Relaxed structures: Fm-3m ZrN(100) on I41md NbAs(001)

9 cells of ZrN(100) on 8 of NbAs(001), with [01-1] along [1-10]; the film is strained by +0.5% and +0.5% in the plane and +0.1% along its normal. The learned potential PET-MAD placed the film on the substrate, for up to three pairs of terminations. DFT then relaxed up to 6 Å on each side of the interface, with the rest of the substrate held and the rest of the film rigid, and the same atoms of each slab alone.

The interface (32 As, 54 N, 32 Nb and 54 Zr atoms), relaxed in r2SCAN+rVV10:
172
Lattice="6.9071 6.9071 0 -6.9071 6.9071 0 0 0 38.4" pbc="T T F"
As -1.729 5.173 7.412
As 1.724 5.173 7.412
As -5.183 8.627 7.412
As -1.729 8.627 7.412
As 1.724 8.627 7.412
As 5.178 8.627 7.412
As -1.729 12.08 7.412
As 1.724 12.08 7.412
Nb 0 3.447 8.336
Nb -3.453 6.901 8.336
Nb 0 6.901 8.336
Nb 3.454 6.901 8.336
Nb -3.453 10.354 8.336
Nb 0 10.354 8.336
Nb 3.454 10.354 8.336
Nb 0 13.808 8.336
As 0.001 1.72 10.335
As -3.453 5.173 10.335
As 0.001 5.173 10.335
As 3.454 5.173 10.335
As -3.453 8.627 10.335
As 0.001 8.627 10.335
As 3.454 8.627 10.335
As 0.001 12.08 10.335
Nb -1.725 3.448 11.308
Nb 1.728 3.448 11.308
Nb -5.179 6.902 11.308
Nb -1.725 6.902 11.308
Nb 1.728 6.902 11.308
Nb 5.182 6.902 11.308
Nb -1.725 10.355 11.308
Nb 1.728 10.355 11.308
As 0.007 0.013 13.275
As 0.007 3.433 13.275
As -3.448 3.468 13.255
As -3.455 6.919 13.275
As -0.002 6.884 13.254
As 3.459 6.885 13.254
As -3.455 10.34 13.274
As -0.002 10.376 13.254
Nb -1.724 1.723 14.231
Nb 1.73 5.135 14.217
Nb -5.177 5.219 14.217
Nb -1.724 5.175 14.23
Nb -1.724 8.63 14.232
Nb 1.73 8.63 14.162
Nb -1.724 12.085 14.23
Nb -5.177 8.63 14.298
As 1.737 6.862 16.123
As 1.737 10.401 16.123
As -1.646 3.438 16.212
As -1.793 6.911 16.211
As 5.262 6.916 16.212
As -1.792 10.35 16.211
As 1.734 3.462 16.323
As -5.174 6.891 16.325
Nb 0.076 8.63 16.753
Nb 3.388 8.63 16.779
Nb -3.418 5.042 17.066
Nb -0.016 5.319 17.067
Nb 3.488 5.312 17.062
Nb -0.017 11.941 17.072
Nb -0.053 1.725 17.231
Nb -3.379 8.631 17.226
Zr 1.769 6.372 19.371
Zr -0.58 8.638 19.447
Zr 1.769 10.901 19.374
N -0.491 1.73 19.479
N -2.842 4.081 19.516
N -0.524 6.28 19.502
N 4.065 6.287 19.517
Zr -2.804 6.355 19.538
N -2.879 8.637 19.476
N 1.778 8.637 19.457
Zr 4.119 8.638 19.453
Zr -2.803 10.92 19.537
N -0.524 10.995 19.501
Zr -0.552 4.008 19.553
Zr 6.356 6.359 19.554
Zr -5.138 8.638 19.643
N 1.763 3.973 19.738
N -5.144 6.395 19.738
N 1.772 6.354 21.715
N -0.523 8.638 21.733
N 4.065 8.638 21.74
N 1.772 10.922 21.716
Zr -0.539 1.731 21.81
Zr -2.876 4.034 21.814
N -0.543 4.046 21.79
Zr 1.775 4.088 21.831
Zr -5.132 6.282 21.832
N -2.822 6.324 21.783
Zr -0.489 6.337 21.811
Zr 4.031 6.335 21.814
N -5.133 8.638 21.844
Zr -2.826 8.637 21.807
Zr 1.772 8.637 21.8
Zr -0.49 10.939 21.81
N -2.822 10.951 21.783
N -0.543 13.23 21.79
N -0.53 1.731 24.082
N -2.833 4.033 24.082
Zr -0.53 4.033 24.082
N 1.772 4.033 24.082
N -5.135 6.336 24.082
Zr -2.833 6.336 24.082
N -0.53 6.336 24.082
Zr 1.772 6.336 24.082
N 4.074 6.336 24.082
Zr -5.135 8.638 24.082
N -2.833 8.638 24.082
Zr -0.53 8.638 24.082
N 1.772 8.638 24.082
Zr 4.074 8.638 24.082
Zr -2.833 10.94 24.082
N -0.53 10.94 24.082
Zr 1.772 10.94 24.082
Zr -0.53 13.243 24.082
Zr -0.53 1.731 26.374
Zr -2.833 4.033 26.374
N -0.53 4.033 26.374
Zr 1.772 4.033 26.374
Zr -5.135 6.336 26.374
N -2.833 6.336 26.374
Zr -0.53 6.336 26.374
N 1.772 6.336 26.374
Zr 4.074 6.336 26.374
N -5.135 8.638 26.374
Zr -2.833 8.638 26.374
N -0.53 8.638 26.374
Zr 1.772 8.638 26.374
N 4.074 8.638 26.374
N -2.833 10.94 26.374
Zr -0.53 10.94 26.374
N 1.772 10.94 26.374
N -0.53 13.243 26.374
Zr -0.531 4.032 28.646
Zr -2.834 6.334 28.646
Zr 1.771 6.335 28.646
Zr -5.136 8.637 28.646
Zr -0.531 8.637 28.646
Zr 4.073 8.637 28.646
Zr -2.834 10.939 28.646
Zr 1.771 10.939 28.646
Zr -0.531 13.242 28.646
N -0.53 1.729 28.679
N -2.832 4.032 28.679
N 1.772 4.032 28.679
N -5.135 6.334 28.679
N -0.53 6.334 28.679
N 4.075 6.334 28.679
N -2.832 8.636 28.679
N 1.772 8.636 28.679
N -0.53 10.939 28.679
Zr -0.53 1.73 30.826
Zr -2.833 4.033 30.826
Zr 1.772 4.033 30.826
Zr -5.135 6.335 30.826
Zr -0.53 6.335 30.826
Zr 4.074 6.335 30.826
Zr -2.833 8.637 30.826
Zr 1.772 8.637 30.826
Zr -0.53 10.94 30.826
N -0.53 4.032 31.023
N -2.832 6.335 31.023
N 1.773 6.335 31.023
N -5.134 8.637 31.023
N -0.53 8.637 31.023
N 4.075 8.637 31.023
N -2.832 10.939 31.023
N 1.773 10.939 31.023
N -0.53 13.242 31.023

The strained slab of Fm-3m ZrN(100) alone (54 N and 54 Zr atoms), relaxed in r2SCAN+rVV10:
108
Lattice="6.9071 6.9071 0 -6.9071 6.9071 0 0 0 25.6" pbc="T T F"
N -0.496 1.739 7.064
N -2.798 4.041 7.064
N 1.807 4.042 7.064
N -5.1 6.344 7.064
N -0.496 6.344 7.064
N 4.109 6.344 7.064
N -2.798 8.646 7.064
N 1.807 8.646 7.064
N -0.496 10.948 7.063
Zr -0.496 4.042 7.222
Zr -2.798 6.344 7.222
Zr 1.807 6.344 7.222
Zr -5.1 8.646 7.222
Zr -0.496 8.646 7.222
Zr 4.109 8.646 7.222
Zr -2.798 10.949 7.222
Zr 1.807 10.949 7.222
Zr -0.496 13.251 7.222
N -0.496 4.042 9.35
N -2.798 6.344 9.349
N 1.807 6.344 9.349
N -5.1 8.646 9.349
N -0.496 8.646 9.349
N 4.109 8.646 9.349
N -2.798 10.949 9.35
N 1.807 10.949 9.349
N -0.496 13.251 9.35
Zr -0.496 1.739 9.425
Zr -2.798 4.042 9.425
Zr 1.807 4.042 9.425
Zr -5.1 6.344 9.425
Zr -0.496 6.344 9.425
Zr 4.109 6.344 9.425
Zr -2.798 8.646 9.425
Zr 1.807 8.647 9.425
Zr -0.496 10.949 9.425
N -0.496 1.739 11.654
N -2.798 4.042 11.654
Zr -0.496 4.042 11.654
N 1.807 4.042 11.654
N -5.1 6.344 11.654
Zr -2.798 6.344 11.654
N -0.496 6.344 11.654
Zr 1.807 6.344 11.654
N 4.109 6.344 11.654
Zr -5.1 8.646 11.654
N -2.798 8.646 11.654
Zr -0.496 8.646 11.654
N 1.807 8.646 11.654
Zr 4.109 8.646 11.654
Zr -2.798 10.949 11.654
N -0.496 10.949 11.654
Zr 1.807 10.949 11.654
Zr -0.496 13.251 11.654
Zr -0.496 1.739 13.946
Zr -2.798 4.042 13.946
N -0.496 4.042 13.946
Zr 1.807 4.042 13.946
Zr -5.1 6.344 13.946
N -2.798 6.344 13.946
Zr -0.496 6.344 13.946
N 1.807 6.344 13.946
Zr 4.109 6.344 13.946
N -5.1 8.646 13.946
Zr -2.798 8.646 13.946
N -0.496 8.646 13.946
Zr 1.807 8.646 13.946
N 4.109 8.646 13.946
N -2.798 10.949 13.946
Zr -0.496 10.949 13.946
N 1.807 10.949 13.946
N -0.496 13.251 13.946
Zr -0.497 4.041 16.219
Zr -2.799 6.343 16.219
Zr 1.806 6.343 16.219
Zr -5.101 8.645 16.219
Zr -0.497 8.645 16.219
Zr 4.108 8.646 16.219
Zr -2.799 10.948 16.219
Zr 1.806 10.948 16.219
Zr -0.497 13.25 16.219
N -0.495 1.738 16.251
N -2.798 4.04 16.251
N 1.807 4.04 16.251
N -5.1 6.342 16.251
N -0.495 6.342 16.251
N 4.109 6.342 16.251
N -2.798 8.645 16.251
N 1.807 8.645 16.251
N -0.495 10.947 16.251
Zr -0.496 1.739 18.398
Zr -2.798 4.041 18.398
Zr 1.807 4.041 18.398
Zr -5.1 6.344 18.398
Zr -0.496 6.344 18.398
Zr 4.109 6.344 18.398
Zr -2.798 8.646 18.398
Zr 1.807 8.646 18.398
Zr -0.496 10.948 18.398
N -0.495 4.041 18.595
N -2.797 6.343 18.595
N 1.807 6.343 18.595
N -5.1 8.646 18.595
N -0.495 8.646 18.595
N 4.11 8.646 18.595
N -2.797 10.948 18.595
N 1.807 10.948 18.595
N -0.495 13.25 18.595
